Relaxed structures from a DFT study of Rh on Pd's site in free-standing monolayer PdSe2 (pentagonal)

They can include metastable forms and reference structures, such as a clean host or a free molecule. Learned potentials proposed many of the starting structures, and made any amorphous part.

A slab (Pd23RhSe48, charge +2, net moment 3 μB), relaxed in r2SCAN+rVV10:
72
Lattice="16.9274 11.692 0 -16.9274 11.692 0 0 0 18" pbc="T T F"
Se 2.799 4.325 8.235
Se -6.863 7.239 8.233
Se -1.223 7.241 8.237
Se 4.423 7.246 8.239
Se 10.069 7.243 8.242
Se -14.133 10.169 8.249
Se -8.48 10.164 8.222
Se -2.841 10.165 8.229
Se 2.802 10.164 8.239
Se 8.446 10.166 8.245
Se -12.523 13.1 8.206
Se -6.86 13.087 8.226
Se -1.224 13.089 8.235
Se 4.422 13.085 8.244
Se 10.065 13.086 8.25
Se -8.475 16.019 8.234
Se -2.842 16.01 8.247
Se 2.802 16.007 8.24
Se 8.443 16.004 8.236
Se 4.414 18.928 8.234
Se -1.216 1.387 8.287
Se -2.841 4.317 8.254
Se 14.086 10.163 8.275
Se -1.226 18.931 8.256
Pd -0.62 3.629 9.01
Pd 5.025 3.631 8.979
Pd -9.084 6.545 8.983
Pd -3.442 6.549 9
Pd 2.204 6.553 8.996
Pd 7.845 6.552 8.996
Pd -11.907 9.466 8.979
Pd -6.262 9.47 8.984
Pd -0.622 9.472 8.992
Pd 5.022 9.473 9.001
Pd 10.663 9.471 9.013
Rh -14.727 12.394 8.999
Pd -9.082 12.395 8.974
Pd -3.443 12.393 8.993
Pd 2.2 12.393 8.997
Pd 7.843 12.394 9.004
Pd 13.482 12.392 9.023
Pd -6.262 15.316 8.994
Pd -0.621 15.315 9
Pd 5.022 15.315 8.997
Pd 10.662 15.317 9.003
Pd -3.445 18.235 9.012
Pd 2.197 18.235 9.001
Pd -0.624 21.156 9.024
Se 1.604 2.926 9.748
Se 5.626 5.856 9.75
Se -9.686 8.776 9.732
Se -4.042 8.781 9.749
Se -11.311 11.705 9.709
Se -5.664 11.698 9.745
Se -0.022 11.701 9.749
Se -9.686 14.622 9.729
Se 5.624 17.547 9.749
Se -4.047 2.934 9.767
Se -5.664 5.858 9.75
Se -0.015 5.859 9.754
Se 1.597 8.78 9.753
Se 7.242 8.778 9.759
Se 5.624 11.7 9.76
Se 11.261 11.702 9.775
Se 16.923 11.689 9.794
Se -4.045 14.619 9.758
Se 1.6 14.621 9.755
Se 7.241 14.625 9.759
Se -5.668 17.543 9.767
Se -0.02 17.54 9.764
Se -4.051 20.461 9.773
Se 1.603 20.463 9.765

A slab (Pd23RhSe48, charge +1), relaxed in r2SCAN+rVV10:
72
Lattice="16.9274 11.692 0 -16.9274 11.692 0 0 0 18" pbc="T T F"
Se -1.259 1.405 8.229
Se -2.879 4.318 8.221
Se 2.848 4.35 8.191
Se -6.864 7.238 8.223
Se 10.058 7.246 8.237
Se -1.245 7.254 8.193
Se 4.431 7.258 8.2
Se -8.467 10.165 8.217
Se -2.841 10.171 8.212
Se 2.816 10.178 8.209
Se 8.443 10.16 8.229
Se 14.073 10.16 8.242
Se -6.852 13.091 8.208
Se -1.222 13.087 8.216
Se 4.418 13.092 8.238
Se 10.056 13.086 8.239
Se -8.474 16.013 8.205
Se -2.839 16.012 8.222
Se 8.44 16.001 8.23
Se -12.514 13.05 8.265
Se 2.8 16.01 8.275
Se -1.221 18.939 8.264
Se 4.413 18.918 8.29
Se -14.11 10.201 8.454
Pd 5.044 3.617 8.95
Pd 2.203 6.56 8.933
Pd -0.651 3.642 8.963
Pd -9.08 6.545 8.987
Pd 7.843 6.548 8.983
Pd -3.448 6.55 8.986
Pd -11.876 9.454 9.032
Pd -6.253 9.471 8.969
Pd -0.623 9.474 8.961
Pd 5.027 9.477 8.983
Pd 10.658 9.471 9.002
Rh -14.727 12.395 9.011
Pd -9.06 12.396 8.99
Pd -3.439 12.398 8.98
Pd 2.2 12.394 8.989
Pd 7.84 12.39 8.994
Pd 13.465 12.392 8.992
Pd -6.258 15.317 8.974
Pd -0.627 15.31 8.996
Pd 5.022 15.314 9.016
Pd 10.653 15.316 9.004
Pd -3.443 18.24 8.995
Pd -0.644 21.169 9.041
Pd 2.194 18.228 9.058
Se 1.579 2.898 9.552
Se -0.014 0.043 9.741
Se 5.621 5.849 9.718
Se -0.019 5.876 9.697
Se -4.04 8.786 9.741
Se 1.599 8.78 9.708
Se -5.656 11.702 9.734
Se -0.019 11.697 9.738
Se -9.669 14.629 9.74
Se -4.044 14.627 9.746
Se -5.659 17.541 9.742
Se -4.062 2.931 9.762
Se -5.664 5.857 9.75
Se -9.645 8.774 9.759
Se 7.24 8.777 9.755
Se -11.256 11.69 9.769
Se 5.623 11.702 9.759
Se 11.254 11.698 9.764
Se 1.584 14.609 9.772
Se 7.242 14.617 9.761
Se -0.035 17.529 9.784
Se 5.645 17.534 9.785
Se 1.548 20.432 9.809
Se -4.055 20.467 9.771

A slab (Pd23RhSe48, charge +1, net moment 2 μB), relaxed in r2SCAN+rVV10:
72
Lattice="16.9274 11.692 0 -16.9274 11.692 0 0 0 18" pbc="T T F"
Se -2.843 4.312 8.237
Se 2.807 4.325 8.221
Se -6.864 7.238 8.224
Se -1.229 7.241 8.221
Se 10.066 7.241 8.233
Se 4.422 7.254 8.223
Se -8.476 10.17 8.236
Se -2.839 10.164 8.225
Se 2.806 10.169 8.218
Se 8.449 10.17 8.238
Se -12.523 13.095 8.222
Se -6.86 13.086 8.229
Se -1.225 13.087 8.232
Se 4.419 13.095 8.245
Se 10.062 13.086 8.232
Se -8.475 16.017 8.235
Se -2.836 16.009 8.245
Se 8.445 16.014 8.24
Se -1.222 1.391 8.274
Se -14.127 10.169 8.272
Se 14.091 10.16 8.257
Se 2.802 16.007 8.25
Se -1.223 18.93 8.263
Se 4.412 18.93 8.261
Pd -0.623 3.631 8.998
Pd 5.027 3.631 8.975
Pd -9.081 6.55 8.996
Pd -3.444 6.545 8.986
Pd 2.204 6.556 8.972
Pd 7.846 6.551 8.99
Pd -11.903 9.465 8.998
Pd -6.26 9.47 8.987
Pd -0.62 9.47 8.975
Pd 5.022 9.477 8.989
Pd 10.663 9.471 8.999
Rh -14.726 12.394 9.001
Pd -9.078 12.398 8.993
Pd -3.442 12.392 8.989
Pd 2.201 12.394 8.994
Pd 7.845 12.396 8.997
Pd 13.479 12.39 9.002
Pd -6.261 15.316 8.995
Pd -0.62 15.312 9.002
Pd 5.022 15.318 9.01
Pd 10.662 15.317 8.995
Pd -3.444 18.237 9.005
Pd 2.198 18.233 9.025
Pd -0.625 21.158 9.027
Se 1.6 2.927 9.729
Se -0.012 5.86 9.731
Se 5.625 5.86 9.736
Se -9.681 8.781 9.749
Se -4.043 8.773 9.74
Se 1.599 8.783 9.74
Se 7.238 8.78 9.747
Se -11.303 11.704 9.724
Se -0.017 11.693 9.74
Se -9.688 14.627 9.741
Se -0.004 0.002 9.781
Se -4.051 2.928 9.753
Se -5.662 5.858 9.755
Se -5.659 11.699 9.755
Se 5.627 11.703 9.754
Se 11.261 11.702 9.763
Se -4.045 14.617 9.754
Se 1.596 14.618 9.77
Se 7.242 14.624 9.756
Se -5.664 17.546 9.762
Se -0.02 17.533 9.772
Se 5.633 17.546 9.766
Se -4.051 20.463 9.763
Se 1.595 20.462 9.782

A slab (Pd23RhSe48, net moment 1 μB), relaxed in r2SCAN+rVV10:
72
Lattice="16.9274 11.692 0 -16.9274 11.692 0 0 0 18" pbc="T T F"
Se -2.84 4.312 8.224
Se 2.811 4.325 8.219
Se -6.868 7.24 8.203
Se -1.229 7.243 8.199
Se 4.422 7.248 8.206
Se 10.064 7.243 8.239
Se -8.476 10.166 8.209
Se -2.837 10.169 8.2
Se 2.811 10.171 8.204
Se 8.452 10.163 8.227
Se -12.528 13.088 8.215
Se -6.865 13.092 8.216
Se -1.225 13.094 8.218
Se 4.417 13.092 8.225
Se 10.061 13.085 8.228
Se -8.474 16.014 8.223
Se -2.834 16.017 8.245
Se 2.804 16.011 8.249
Se 8.447 16.008 8.215
Se -1.222 1.39 8.277
Se -14.126 10.174 8.29
Se 14.095 10.162 8.269
Se -1.223 18.935 8.274
Se 4.407 18.927 8.251
Pd -0.625 3.633 8.997
Pd 5.028 3.627 8.966
Pd -9.081 6.547 8.973
Pd -3.442 6.548 8.967
Pd 7.844 6.549 8.984
Pd 2.204 6.556 8.959
Pd -11.9 9.463 8.991
Pd -6.261 9.47 8.962
Pd -0.622 9.473 8.957
Pd 5.023 9.474 8.974
Pd 10.664 9.471 9.003
Rh -14.728 12.395 9.01
Pd -9.079 12.395 8.976
Pd -3.441 12.394 8.973
Pd 2.201 12.393 8.978
Pd 7.844 12.393 8.983
Pd 13.481 12.393 9.01
Pd -6.262 15.317 8.988
Pd -0.621 15.314 9.002
Pd 5.023 15.316 8.994
Pd 10.662 15.318 8.98
Pd -3.443 18.24 9.017
Pd 2.198 18.233 9.029
Pd -0.624 21.161 9.045
Se 1.595 2.927 9.723
Se -5.659 5.859 9.729
Se -0.012 5.868 9.724
Se 5.625 5.857 9.73
Se -9.677 8.777 9.735
Se -4.045 8.779 9.72
Se 1.594 8.782 9.718
Se 7.234 8.778 9.743
Se -11.297 11.7 9.723
Se -5.656 11.696 9.729
Se -0.016 11.696 9.729
Se 5.628 11.701 9.741
Se -9.69 14.623 9.736
Se 7.242 14.623 9.742
Se -0.003 0.009 9.801
Se -4.054 2.937 9.752
Se 11.263 11.703 9.76
Se -4.048 14.617 9.751
Se 1.594 14.613 9.759
Se -5.662 17.542 9.762
Se -0.017 17.534 9.787
Se 5.638 17.543 9.755
Se -4.055 20.467 9.781
Se 1.593 20.458 9.79

A slab (Pd23RhSe48, charge +1), relaxed in HSE06:
72
Lattice="17.0428 11.6918 0 -17.0428 11.6918 0 0 0 17" pbc="T T F"
Se 2.925 4.373 7.626
Se -1.282 7.262 7.637
Se -1.303 1.394 7.687
Se -2.915 4.313 7.7
Se 4.46 7.26 7.696
Se -2.855 10.175 7.697
Se 2.855 10.183 7.712
Se -6.912 13.085 7.733
Se -1.24 13.093 7.724
Se -8.514 16.01 7.726
Se -6.929 7.23 7.753
Se 10.122 7.243 7.76
Se 14.172 10.144 7.77
Se -8.516 10.165 7.767
Se 8.513 10.161 7.762
Se -12.574 13.012 7.8
Se 4.446 13.096 7.793
Se 10.107 13.084 7.779
Se -2.848 16.012 7.754
Se 2.838 16.012 7.846
Se 8.498 15.997 7.792
Se -1.236 18.94 7.821
Se 4.455 18.906 7.907
Se -14.175 10.208 8.211
Pd -0.678 3.648 8.37
Pd 5.089 3.606 8.432
Pd -3.476 6.554 8.446
Pd 2.216 6.563 8.37
Pd -0.629 9.475 8.405
Pd -9.135 6.54 8.539
Pd 7.899 6.547 8.476
Pd -6.293 9.47 8.47
Pd 5.063 9.477 8.482
Pd 10.729 9.471 8.514
Rh -14.828 12.393 8.503
Pd -9.116 12.399 8.518
Pd -3.46 12.4 8.463
Pd 2.216 12.393 8.492
Pd 7.892 12.387 8.522
Pd 13.548 12.387 8.475
Pd -6.297 15.316 8.476
Pd -0.632 15.31 8.506
Pd 10.724 15.317 8.515
Pd -3.467 18.24 8.516
Pd -11.933 9.448 8.626
Pd 5.06 15.312 8.579
Pd 2.215 18.224 8.621
Pd -0.657 21.18 8.568
Se 1.562 2.888 8.792
Se -0.024 5.883 9.085
Se 1.593 8.776 9.141
Se -0.041 0.081 9.205
Se -4.097 2.931 9.222
Se 5.668 5.848 9.173
Se -5.683 5.865 9.231
Se -4.067 8.79 9.192
Se 7.279 8.776 9.235
Se -5.675 11.702 9.207
Se -0.014 11.691 9.191
Se -9.739 14.643 9.226
Se -4.081 14.625 9.226
Se -5.69 17.543 9.23
Se -9.694 8.78 9.289
Se -11.305 11.7 9.313
Se 5.671 11.695 9.261
Se 11.343 11.702 9.256
Se 1.576 14.604 9.273
Se 7.287 14.612 9.287
Se -0.028 17.525 9.295
Se 5.715 17.523 9.35
Se -4.098 20.468 9.267
Se 1.506 20.412 9.374

A slab (Pd23RhSe48, net moment 1 μB), relaxed in HSE06:
72
Lattice="17.0428 11.6918 0 -17.0428 11.6918 0 0 0 17" pbc="T T F"
Se -8.524 10.162 7.746
Se -12.609 13.095 7.72
Se -1.235 1.39 7.806
Se -2.844 4.312 7.771
Se 2.832 4.321 7.762
Se -6.924 7.237 7.753
Se -1.247 7.239 7.756
Se 4.437 7.244 7.75
Se 10.119 7.24 7.764
Se -14.214 10.154 7.762
Se -2.846 10.163 7.753
Se 2.836 10.165 7.753
Se 8.518 10.162 7.76
Se 14.198 10.161 7.785
Se -6.924 13.085 7.753
Se -1.245 13.086 7.758
Se 4.437 13.085 7.761
Se 10.119 13.084 7.765
Se -8.524 16.01 7.753
Se -2.845 16.009 7.767
Se 2.834 16.004 7.767
Se 8.517 16.005 7.759
Se -1.245 18.929 7.778
Se 4.431 18.921 7.763
Pd -0.624 3.631 8.52
Pd 5.059 3.63 8.478
Pd -9.145 6.547 8.491
Pd -3.466 6.548 8.497
Pd 7.897 6.549 8.493
Pd 2.216 6.555 8.49
Pd -11.988 9.464 8.48
Pd -6.306 9.47 8.488
Pd -0.626 9.472 8.49
Pd 5.056 9.473 8.492
Pd 10.736 9.47 8.505
Rh -14.826 12.394 8.504
Pd -9.145 12.394 8.483
Pd -3.466 12.393 8.493
Pd 2.215 12.393 8.496
Pd 7.897 12.393 8.498
Pd 13.576 12.393 8.516
Pd -6.306 15.316 8.496
Pd -0.626 15.314 8.504
Pd 5.057 15.315 8.501
Pd 10.737 15.317 8.5
Pd -3.467 18.238 8.509
Pd 2.214 18.232 8.511
Pd -0.629 21.157 8.527
Se -4.089 2.936 9.246
Se 1.601 2.942 9.246
Se -5.688 5.859 9.234
Se -0.003 5.867 9.235
Se 5.675 5.858 9.224
Se -9.766 8.781 9.22
Se -4.086 8.781 9.227
Se 1.596 8.785 9.228
Se 7.275 8.78 9.232
Se -11.375 11.705 9.195
Se -5.688 11.701 9.227
Se -0.006 11.702 9.23
Se 5.676 11.703 9.234
Se 11.354 11.703 9.244
Se -9.767 14.625 9.221
Se -4.087 14.623 9.236
Se 1.595 14.621 9.241
Se 7.278 14.625 9.235
Se -5.689 17.546 9.239
Se -0.007 17.542 9.249
Se 5.68 17.547 9.236
Se 1.598 20.463 9.244
Se -0.002 0 9.28
Se -4.09 20.468 9.25

A slab (Pd23RhSe48, charge -1), relaxed in r2SCAN+rVV10:
72
Lattice="16.9274 11.692 0 -16.9274 11.692 0 0 0 18" pbc="T T F"
Se -1.242 1.38 8.206
Se -2.851 4.326 8.179
Se 2.815 4.322 8.223
Se -6.875 7.249 8.224
Se -1.22 7.245 8.22
Se 4.431 7.25 8.245
Se -2.835 10.17 8.247
Se 10.057 13.079 8.245
Se 8.443 16.011 8.22
Se 10.069 7.236 8.283
Se -14.109 10.204 8.292
Se -8.483 10.162 8.258
Se 2.806 10.169 8.255
Se 8.452 10.163 8.264
Se 14.103 10.169 8.256
Se -12.551 13.094 8.28
Se -6.862 13.099 8.26
Se -1.225 13.092 8.277
Se 4.412 13.091 8.264
Se -8.479 16.007 8.294
Se -2.833 16.012 8.308
Se 2.802 16.015 8.279
Se -1.233 18.919 8.295
Se 4.391 18.956 8.281
Pd -0.628 3.616 8.936
Pd 5.021 3.63 9.014
Pd -9.083 6.548 8.994
Pd -3.44 6.548 8.967
Pd 2.211 6.549 8.98
Pd 7.847 6.55 9.034
Pd -11.9 9.477 9.047
Pd -6.261 9.471 8.999
Pd -0.621 9.469 9.001
Pd 5.021 9.477 9.015
Pd 10.665 9.471 9.03
Rh -14.726 12.394 8.999
Pd -9.076 12.389 9.02
Pd -3.44 12.391 9.028
Pd 2.201 12.393 9.026
Pd 7.842 12.396 9.011
Pd 13.477 12.399 8.995
Pd 5.022 15.319 9.015
Pd 10.661 15.316 8.975
Pd 2.191 18.24 9.049
Pd -0.619 21.157 9.023
Pd -6.261 15.318 9.052
Pd -0.617 15.313 9.056
Pd -3.446 18.238 9.059
Se -4.042 2.946 9.72
Se 1.577 2.89 9.707
Se 0 5.828 9.711
Se -5.652 5.851 9.726
Se -16.899 11.7 9.726
Se 5.627 5.861 9.774
Se -9.672 8.768 9.787
Se -4.045 8.769 9.754
Se 1.59 8.768 9.759
Se 7.232 8.778 9.78
Se -11.287 11.707 9.79
Se -5.658 11.694 9.771
Se -0.012 11.69 9.781
Se 5.629 11.704 9.779
Se 11.267 11.705 9.779
Se -9.709 14.606 9.794
Se -4.05 14.612 9.812
Se 1.602 14.618 9.799
Se 7.244 14.63 9.756
Se -5.664 17.548 9.821
Se -0.019 17.541 9.82
Se 5.63 17.55 9.766
Se -4.041 20.481 9.786
Se 1.595 20.472 9.797

A slab (Pd23RhSe48, charge -1), relaxed in HSE06:
72
Lattice="17.0428 11.6918 0 -17.0428 11.6918 0 0 0 17" pbc="T T F"
Se -1.253 1.372 7.744
Se -2.86 4.322 7.714
Se 2.837 4.314 7.759
Se -6.933 7.246 7.765
Se -1.238 7.239 7.754
Se 4.45 7.245 7.768
Se 10.125 7.234 7.792
Se -14.194 10.202 7.817
Se -8.53 10.156 7.792
Se -2.846 10.164 7.775
Se 2.834 10.165 7.776
Se 8.517 10.162 7.78
Se 14.212 10.171 7.773
Se -12.648 13.095 7.808
Se -6.919 13.093 7.784
Se -1.243 13.087 7.793
Se 4.433 13.089 7.784
Se 10.114 13.078 7.77
Se -8.529 16.001 7.812
Se -2.841 16.009 7.816
Se 2.834 16.013 7.796
Se 8.51 16.01 7.755
Se -1.251 18.917 7.804
Se 4.41 18.956 7.808
Pd -0.631 3.614 8.445
Pd 5.053 3.629 8.52
Pd -9.148 6.548 8.508
Pd -3.463 6.547 8.479
Pd 2.227 6.548 8.486
Pd 7.9 6.549 8.526
Pd -6.303 9.471 8.511
Pd -0.625 9.469 8.505
Pd 5.054 9.476 8.511
Pd 10.737 9.471 8.518
Rh -14.827 12.394 8.508
Pd -9.139 12.389 8.523
Pd -3.463 12.391 8.525
Pd 2.216 12.393 8.521
Pd 7.894 12.396 8.51
Pd 13.572 12.399 8.498
Pd -6.305 15.317 8.543
Pd -0.621 15.314 8.545
Pd 5.056 15.32 8.516
Pd 10.733 15.316 8.485
Pd -3.469 18.239 8.543
Pd 2.204 18.241 8.546
Pd -0.622 21.157 8.52
Pd -11.983 9.479 8.554
Se -4.081 2.947 9.207
Se 1.575 2.895 9.198
Se 0.013 5.829 9.196
Se -5.681 5.852 9.218
Se -4.082 8.773 9.241
Se 1.592 8.772 9.237
Se 7.271 8.78 9.248
Se -17.008 11.697 9.214
Se 7.281 14.631 9.239
Se 5.672 17.554 9.248
Se -4.08 20.483 9.248
Se 5.679 5.866 9.251
Se -9.751 8.772 9.276
Se -11.358 11.716 9.268
Se -5.684 11.7 9.252
Se -0.002 11.694 9.255
Se 5.676 11.706 9.253
Se 11.354 11.704 9.251
Se -9.783 14.608 9.27
Se -4.086 14.618 9.277
Se 1.602 14.622 9.268
Se -0.013 17.544 9.286
Se -5.691 17.552 9.283
Se 1.599 20.477 9.271

A slab (Pd23RhSe48, charge -2, net moment 1 μB), relaxed in r2SCAN+rVV10:
72
Lattice="16.9274 11.692 0 -16.9274 11.692 0 0 0 18" pbc="T T F"
Se -2.836 4.327 8.145
Se -1.23 1.378 8.17
Se 2.816 4.323 8.198
Se -1.208 7.238 8.178
Se 4.437 7.252 8.247
Se -2.818 10.163 8.242
Se 2.805 10.172 8.244
Se 14.121 10.163 8.228
Se -6.89 7.248 8.266
Se 10.055 7.233 8.289
Se -14.103 10.2 8.3
Se -8.497 10.168 8.332
Se 8.442 10.171 8.303
Se -12.541 13.091 8.299
Se -6.872 13.089 8.296
Se -1.213 13.091 8.251
Se 4.419 13.099 8.296
Se 10.046 13.079 8.251
Se -8.499 16.01 8.319
Se -2.815 16.015 8.285
Se 2.799 16.021 8.277
Se 8.424 16.025 8.278
Se -1.216 18.916 8.267
Se 4.406 18.955 8.323
Pd -0.617 3.615 8.904
Pd -3.427 6.544 8.943
Pd 5.012 3.633 9.028
Pd 2.216 6.546 8.965
Pd -6.257 9.468 9.031
Pd -0.603 9.461 8.978
Pd 5.015 9.477 9.026
Pd 10.67 9.47 9.026
Rh -14.723 12.393 8.994
Pd -3.428 12.385 9.013
Pd 2.205 12.391 9.026
Pd 7.831 12.405 9.046
Pd 13.491 12.394 8.958
Pd -0.607 15.314 9.039
Pd 10.659 15.322 8.981
Pd -3.431 18.239 9.029
Pd -0.606 21.155 9.004
Pd -9.097 6.553 9.061
Pd 7.831 6.551 9.054
Pd -11.906 9.479 9.093
Pd -9.088 12.398 9.075
Pd -6.267 15.324 9.052
Pd 5.011 15.328 9.059
Pd 2.194 18.242 9.058
Se -4.026 2.939 9.676
Se 1.583 2.893 9.691
Se 0 5.828 9.681
Se -5.636 5.852 9.733
Se -4.028 8.757 9.736
Se -16.9 11.703 9.703
Se 5.611 5.867 9.794
Se 1.606 8.761 9.758
Se 7.216 8.776 9.802
Se -11.302 11.714 9.837
Se -5.647 11.7 9.792
Se -0.012 11.687 9.759
Se 5.618 11.701 9.813
Se 11.278 11.71 9.76
Se -9.723 14.62 9.824
Se -4.044 14.612 9.772
Se 1.61 14.616 9.803
Se 7.228 14.634 9.797
Se -0.019 17.541 9.807
Se -5.653 17.557 9.808
Se 5.614 17.56 9.838
Se -4.025 20.478 9.75
Se 1.6 20.473 9.81
Se -9.687 8.771 9.855

A slab (Pd23RhSe48, charge +1, net moment 2 μB), relaxed in HSE06:
72
Lattice="17.0428 11.6918 0 -17.0428 11.6918 0 0 0 17" pbc="T T F"
Se -12.607 13.104 7.73
Se -1.237 1.387 7.811
Se -2.848 4.307 7.783
Se 2.83 4.322 7.764
Se -6.919 7.233 7.757
Se -1.245 7.235 7.771
Se 10.122 7.239 7.764
Se 4.44 7.251 7.772
Se -14.217 10.153 7.752
Se -8.524 10.169 7.755
Se -2.847 10.156 7.763
Se 2.834 10.163 7.765
Se 8.515 10.17 7.781
Se 14.195 10.157 7.785
Se -6.918 13.083 7.752
Se -1.243 13.08 7.764
Se 4.44 13.091 7.781
Se 10.121 13.082 7.773
Se -8.524 16.019 7.764
Se -2.847 16.002 7.765
Se 2.832 16 7.766
Se 8.515 16.012 7.777
Se -1.244 18.925 7.774
Se 4.435 18.928 7.768
Pd -0.623 3.626 8.522
Pd 5.059 3.635 8.487
Pd -3.468 6.543 8.505
Pd -9.144 6.552 8.5
Pd 2.217 6.555 8.503
Pd 7.899 6.553 8.505
Pd -11.989 9.469 8.48
Pd -6.305 9.47 8.494
Pd -0.624 9.468 8.498
Pd 5.056 9.477 8.513
Pd 10.737 9.47 8.511
Rh -14.826 12.393 8.499
Pd -9.142 12.399 8.486
Pd -3.467 12.388 8.494
Pd 2.216 12.394 8.507
Pd 7.898 12.398 8.517
Pd 13.573 12.389 8.519
Pd -6.304 15.316 8.497
Pd -0.624 15.311 8.499
Pd 5.055 15.319 8.513
Pd 10.736 15.316 8.512
Pd -3.468 18.233 8.502
Pd 2.214 18.233 8.507
Pd -0.628 21.153 8.518
Se -5.692 5.86 9.249
Se -0.004 5.858 9.237
Se 5.674 5.862 9.235
Se -9.766 8.788 9.218
Se -4.084 8.774 9.231
Se 1.599 8.787 9.246
Se 7.278 8.783 9.244
Se -11.375 11.71 9.19
Se -5.69 11.703 9.236
Se -0.009 11.696 9.231
Se 5.675 11.708 9.249
Se -9.763 14.629 9.219
Se -4.083 14.617 9.23
Se 1.597 14.626 9.249
Se 7.279 14.631 9.246
Se -5.691 17.548 9.244
Se -0.009 17.537 9.236
Se 5.676 17.554 9.238
Se -4.086 20.46 9.244
Se 1.602 20.467 9.244
Se -4.087 2.927 9.251
Se 1.605 2.941 9.251
Se 11.352 11.703 9.257
Se -0.004 23.376 9.27

A slab (Pd23RhSe48, net moment 1 μB), relaxed in rev-vdW-DF2:
72
Lattice="17.0348 11.7633 0 -17.0348 11.7633 0 0 0 18" pbc="T T F"
Se -1.255 1.407 8.209
Se -2.875 4.351 8.208
Se 2.846 4.362 8.178
Se -1.25 7.296 8.206
Se 4.45 7.303 8.189
Se 10.123 7.29 8.216
Se -2.855 10.233 8.236
Se 2.83 10.242 8.218
Se 8.502 10.234 8.22
Se 14.182 10.228 8.223
Se -12.612 13.155 8.231
Se -6.906 13.169 8.233
Se -1.236 13.17 8.243
Se 10.111 13.175 8.234
Se -8.522 16.109 8.214
Se -2.847 16.109 8.242
Se -6.918 7.289 8.251
Se -8.523 10.225 8.251
Se -14.198 10.254 8.329
Se 4.439 13.179 8.256
Se 2.827 16.112 8.282
Se 8.497 16.113 8.253
Se -1.231 19.046 8.253
Se 4.434 19.046 8.292
Pd 2.221 6.594 8.944
Pd 5.064 3.647 8.956
Pd -0.638 3.655 8.95
Pd -9.141 6.588 9.035
Pd -3.467 6.588 9
Pd 7.894 6.588 8.976
Pd -11.968 9.52 9.045
Pd -6.297 9.528 9.018
Pd -0.626 9.528 8.989
Pd 5.055 9.533 8.986
Pd 10.728 9.528 8.99
Rh -14.819 12.468 8.99
Pd -9.129 12.47 9.011
Pd -3.462 12.47 9.015
Pd 2.213 12.469 9.018
Pd 7.889 12.469 9.009
Pd 13.558 12.468 8.98
Pd -6.299 15.41 8.998
Pd -0.626 15.405 9.027
Pd 5.054 15.409 9.046
Pd 10.726 15.41 9.013
Pd -3.464 18.35 9.004
Pd -0.635 21.293 9.019
Pd 2.208 18.344 9.059
Se 0.007 0.02 9.745
Se 1.595 2.918 9.651
Se -0.001 5.886 9.718
Se 5.663 5.889 9.73
Se 1.604 8.822 9.741
Se -4.078 2.944 9.762
Se -5.688 5.884 9.786
Se -9.736 8.829 9.809
Se -4.069 8.826 9.783
Se 7.279 8.824 9.755
Se -11.355 11.772 9.775
Se -5.688 11.769 9.784
Se -0.013 11.759 9.779
Se 5.667 11.763 9.784
Se 11.339 11.764 9.766
Se -9.755 14.713 9.757
Se -4.077 14.71 9.783
Se 1.596 14.699 9.809
Se 7.284 14.703 9.798
Se -0.025 17.641 9.809
Se 5.673 17.645 9.822
Se -5.694 17.652 9.764
Se -4.082 20.592 9.765
Se 1.58 20.581 9.806

A slab (Pd23RhSe48, charge -1), relaxed in rev-vdW-DF2:
72
Lattice="17.0348 11.7633 0 -17.0348 11.7633 0 0 0 18" pbc="T T F"
Se -1.251 1.395 8.199
Se -2.866 4.356 8.181
Se 2.836 4.35 8.212
Se -6.923 7.296 8.235
Se -1.233 7.291 8.221
Se 4.453 7.298 8.224
Se -2.852 10.232 8.244
Se 2.825 10.234 8.237
Se 8.508 10.232 8.239
Se 14.199 10.238 8.233
Se 4.436 13.176 8.248
Se 10.117 13.166 8.234
Se 8.5 16.115 8.223
Se 10.127 7.285 8.251
Se -8.535 10.225 8.264
Se -14.195 10.271 8.29
Se -12.637 13.175 8.278
Se -6.912 13.178 8.25
Se -1.237 13.173 8.258
Se -8.531 16.105 8.273
Se -2.847 16.112 8.28
Se 2.826 16.118 8.263
Se -1.243 19.039 8.27
Se 4.417 19.076 8.279
Pd -0.632 3.64 8.945
Pd 5.053 3.654 9.012
Pd -9.142 6.587 9.013
Pd -3.463 6.588 8.982
Pd 2.225 6.589 8.979
Pd 7.896 6.59 9.017
Pd -6.3 9.529 9.015
Pd -0.625 9.527 9.005
Pd 5.052 9.535 9.003
Pd 10.732 9.529 9.013
Rh -14.82 12.47 9.007
Pd -9.134 12.465 9.028
Pd -3.462 12.466 9.025
Pd 2.214 12.469 9.019
Pd 7.891 12.472 9.006
Pd 13.563 12.475 8.992
Pd -6.302 15.411 9.039
Pd -0.622 15.406 9.044
Pd 5.053 15.413 9.017
Pd 10.728 15.409 8.986
Pd -3.469 18.349 9.039
Pd 2.204 18.35 9.048
Pd -0.624 21.285 9.019
Pd -11.975 9.534 9.061
Se 1.586 2.905 9.723
Se -4.071 2.957 9.74
Se 0.006 5.86 9.73
Se -17.002 11.767 9.74
Se -5.684 5.881 9.756
Se 5.668 5.896 9.775
Se -9.739 8.818 9.817
Se -4.074 8.82 9.779
Se 1.599 8.818 9.767
Se 7.274 8.828 9.774
Se -11.356 11.776 9.813
Se -5.689 11.765 9.786
Se -0.008 11.759 9.787
Se 5.668 11.771 9.783
Se 11.342 11.769 9.782
Se -9.774 14.696 9.803
Se -4.079 14.701 9.809
Se 1.607 14.704 9.801
Se 7.284 14.712 9.772
Se -0.019 17.644 9.819
Se -5.697 17.653 9.811
Se 5.666 17.652 9.787
Se -4.072 20.601 9.777
Se 1.597 20.592 9.811
